Relaxed surfaces of AgCd2AlTe4 (I-42m)

Miller indices refer to the conventional cell with roughly a = 6.5 Å, c = 12.8 Å. A slab's termination, or an adsorbate's site, needn't be the most stable one. Unless it was free, the lattice is the bulk crystal's, which may come from another functional.

A (001) slab with CO added as an adsorbate (2 Ag, 2 Al, 1 C, 4 Cd, 1 O and 8 Te atoms), relaxed in r2SCAN+rVV10 with the first 11 atoms held:
18
Lattice="6.4305 0 0 0 6.4305 0 0 0 26.9257" pbc="T T F"
Te 2.004 1.492 7.508
Te 4.427 4.938 7.508
Cd 0 3.215 7.584
Ag 0 0 8.898
Al 3.215 3.215 9.103
Te 4.841 1.714 10.552
Te 1.59 4.716 10.552
Cd 3.215 0 12.079
Cd 0 3.215 12.347
Te 1.625 1.501 13.873
Te 4.805 4.93 13.873
Al 0.01 0.015 15.323
Ag 3.189 3.24 15.501
Te 5.093 1.643 16.899
Te 1.116 4.64 16.898
Cd 3.415 5.988 16.969
C 4.611 4.62 18.913
O 4.885 4.368 19.976

A (001) slab (2 Ag, 2 Al, 4 Cd and 8 Te atoms), relaxed in r2SCAN+rVV10 with the first 11 atoms held:
16
Lattice="6.4305 0 0 0 6.4305 0 0 0 26.9257" pbc="T T F"
Te 2.004 1.492 7.508
Te 4.427 4.938 7.508
Cd 0 3.215 7.584
Ag 0 0 8.898
Al 3.215 3.215 9.103
Te 4.841 1.714 10.552
Te 1.59 4.716 10.552
Cd 3.215 0 12.079
Cd 0 3.215 12.347
Te 1.625 1.501 13.873
Te 4.805 4.93 13.873
Al 6.428 0.003 15.321
Ag 3.215 3.223 15.528
Cd 3.205 0.022 16.851
Te 5.22 1.728 16.92
Te 1.212 4.713 16.92
